Relaxed point defects in Ti8Ru13Ge7 (P4/nmm)

Each is one defect in a periodic cell, named by the atoms that it adds and removes. Nearby atoms may have rearranged, and its site needn't be the most stable one. Unless it was free, the lattice is the bulk crystal's, which may come from another functional.

One Ti vacancy (Ge56Ru104Ti63, net moment 3.5 μB), relaxed in r2SCAN:
223
Lattice="8.5255 0 0 0 8.5255 0 0 0 42.9907" pbc="T T T"
Ti 0.95 3.313 0
Ti 5.444 3.313 0
Ti 3.197 5.328 0.017
Ti 7.46 5.328 0
Ti 0.95 7.344 0
Ti 5.444 7.344 0
Ge 1.076 1.066 1.64
Ge 5.318 1.066 1.64
Ti 3.197 3.121 1.733
Ti 3.197 7.536 1.733
Ge 1.072 5.328 1.781
Ge 5.322 5.328 1.781
Ti 7.46 3.215 1.926
Ti 7.46 7.442 1.926
Ru 3.197 1.066 3.303
Ru 7.46 1.066 3.306
Ru 1.082 3.183 3.298
Ru 5.312 3.183 3.298
Ru 3.197 5.328 3.269
Ru 1.082 7.474 3.298
Ru 5.312 7.474 3.298
Ru 7.46 5.328 3.366
Ti 1.073 1.066 4.797
Ti 5.322 1.066 4.797
Ge 3.197 3.198 4.828
Ti 1.083 5.328 4.799
Ti 5.311 5.328 4.799
Ge 3.197 7.459 4.828
Ge 7.46 3.188 4.857
Ge 7.46 7.468 4.857
Ru 3.197 1.066 6.358
Ru 7.46 1.066 6.354
Ru 1.07 3.198 6.35
Ru 5.324 3.198 6.35
Ru 3.197 5.328 6.351
Ru 7.46 5.328 6.359
Ru 1.07 7.459 6.35
Ru 5.324 7.459 6.35
Ge 1.065 1.066 7.85
Ge 5.329 1.066 7.85
Ti 3.197 3.196 7.856
Ti 7.46 3.199 7.857
Ge 1.063 5.328 7.851
Ge 5.331 5.328 7.851
Ti 3.197 7.461 7.856
Ti 7.46 7.458 7.857
Ru 3.197 1.066 9.383
Ru 7.46 1.066 9.382
Ru 1.065 3.197 9.38
Ru 5.329 3.197 9.38
Ru 3.197 5.328 9.379
Ru 7.46 5.328 9.385
Ru 1.065 7.46 9.38
Ru 5.329 7.46 9.38
Ti 1.066 1.066 10.884
Ti 5.328 1.066 10.884
Ge 3.197 3.197 10.887
Ge 7.46 3.197 10.888
Ti 1.066 5.328 10.884
Ti 5.328 5.328 10.884
Ge 3.197 7.46 10.887
Ge 7.46 7.46 10.888
Ru 3.197 1.066 12.41
Ru 7.46 1.066 12.41
Ru 1.066 3.197 12.409
Ru 5.328 3.197 12.409
Ru 3.197 5.328 12.409
Ru 7.46 5.328 12.41
Ru 1.066 7.46 12.409
Ru 5.328 7.46 12.409
Ge 1.066 1.066 13.918
Ge 5.328 1.066 13.918
Ti 3.197 3.197 13.917
Ti 7.46 3.197 13.917
Ge 1.066 5.328 13.918
Ge 5.329 5.328 13.918
Ti 3.197 7.46 13.917
Ti 7.46 7.46 13.917
Ru 3.197 1.066 15.438
Ru 7.46 1.066 15.438
Ru 1.066 3.197 15.438
Ru 5.328 3.197 15.438
Ru 3.197 5.328 15.438
Ru 7.46 5.328 15.438
Ru 1.066 7.46 15.438
Ru 5.328 7.46 15.438
Ti 1.066 1.066 16.948
Ti 5.328 1.066 16.948
Ge 3.197 3.197 16.949
Ge 7.46 3.197 16.949
Ti 1.066 5.328 16.948
Ti 5.328 5.328 16.948
Ge 3.197 7.46 16.949
Ge 7.46 7.46 16.949
Ru 3.197 1.066 18.467
Ru 7.46 1.066 18.467
Ru 1.066 3.197 18.467
Ru 5.328 3.197 18.467
Ru 3.197 5.328 18.467
Ru 7.46 5.328 18.467
Ru 1.066 7.46 18.467
Ru 5.328 7.46 18.467
Ge 1.066 1.066 19.98
Ge 5.328 1.066 19.98
Ti 3.197 3.197 19.98
Ti 7.46 3.197 19.98
Ge 1.066 5.328 19.98
Ge 5.328 5.328 19.98
Ti 3.197 7.46 19.98
Ti 7.46 7.46 19.98
Ru 3.197 1.066 21.495
Ru 7.46 1.066 21.495
Ru 1.066 3.197 21.495
Ru 5.328 3.197 21.495
Ru 3.197 5.328 21.495
Ru 7.46 5.328 21.495
Ru 1.066 7.46 21.495
Ru 5.328 7.46 21.495
Ti 1.066 1.066 23.011
Ti 5.328 1.066 23.011
Ge 3.197 3.197 23.011
Ge 7.46 3.197 23.011
Ti 1.066 5.328 23.011
Ti 5.328 5.328 23.011
Ge 3.197 7.46 23.011
Ge 7.46 7.46 23.011
Ru 3.197 1.066 24.524
Ru 7.46 1.066 24.524
Ru 1.066 3.197 24.524
Ru 5.328 3.197 24.524
Ru 3.197 5.328 24.524
Ru 7.46 5.328 24.524
Ru 1.066 7.46 24.524
Ru 5.328 7.46 24.524
Ge 1.066 1.066 26.042
Ge 5.328 1.066 26.042
Ti 3.197 3.197 26.042
Ti 7.46 3.197 26.042
Ge 1.066 5.328 26.042
Ge 5.328 5.328 26.042
Ti 3.197 7.46 26.042
Ti 7.46 7.46 26.042
Ru 3.197 1.066 27.553
Ru 7.46 1.066 27.553
Ru 1.066 3.197 27.553
Ru 5.328 3.197 27.553
Ru 3.197 5.328 27.553
Ru 7.46 5.328 27.552
Ru 1.066 7.46 27.553
Ru 5.328 7.46 27.553
Ti 1.066 1.066 29.074
Ti 5.328 1.066 29.074
Ge 3.197 3.197 29.073
Ge 7.46 3.197 29.073
Ti 1.066 5.328 29.074
Ti 5.329 5.328 29.074
Ge 3.197 7.46 29.073
Ge 7.46 7.46 29.073
Ru 3.197 1.066 30.581
Ru 7.46 1.066 30.582
Ru 1.066 3.197 30.581
Ru 5.328 3.197 30.581
Ru 3.197 5.328 30.581
Ru 7.46 5.328 30.58
Ru 1.066 7.46 30.581
Ru 5.328 7.46 30.581
Ge 1.066 1.066 32.103
Ge 5.329 1.066 32.103
Ti 3.197 3.197 32.107
Ti 7.46 3.197 32.107
Ge 1.066 5.328 32.103
Ge 5.328 5.328 32.103
Ti 3.197 7.46 32.107
Ti 7.46 7.46 32.107
Ru 3.197 1.066 33.608
Ru 7.46 1.066 33.611
Ru 1.066 3.197 33.61
Ru 5.328 3.197 33.61
Ru 3.197 5.328 33.609
Ru 7.46 5.328 33.606
Ru 1.066 7.459 33.61
Ru 5.328 7.459 33.61
Ti 1.067 1.066 35.134
Ti 5.327 1.066 35.134
Ge 3.197 3.198 35.14
Ge 7.46 3.199 35.14
Ti 1.064 5.328 35.133
Ti 5.33 5.328 35.133
Ge 3.197 7.459 35.14
Ge 7.46 7.458 35.14
Ru 3.197 1.066 36.632
Ru 7.46 1.066 36.64
Ru 1.065 3.192 36.641
Ru 5.33 3.192 36.641
Ru 3.197 5.328 36.636
Ru 7.46 5.328 36.632
Ru 1.065 7.464 36.641
Ru 5.33 7.464 36.641
Ge 1.074 5.328 38.134
Ge 5.32 5.328 38.134
Ge 1.064 1.066 38.163
Ge 5.33 1.066 38.163
Ti 3.197 3.19 38.194
Ti 7.46 3.18 38.191
Ti 3.197 7.467 38.194
Ti 7.46 7.477 38.191
Ru 7.46 5.328 39.625
Ru 3.197 1.066 39.687
Ru 7.46 1.066 39.722
Ru 1.08 3.181 39.692
Ru 5.315 3.181 39.692
Ru 3.197 5.328 39.685
Ru 1.08 7.476 39.692
Ru 5.315 7.476 39.692
Ti 1.048 5.328 41.065
Ti 5.347 5.328 41.065
Ge 7.46 3.19 41.209
Ge 7.46 7.467 41.209
Ti 1.142 1.066 41.258
Ti 5.252 1.066 41.258
Ge 3.197 3.187 41.351
Ge 3.197 7.47 41.351
Ti 7.46 1.066 42.974
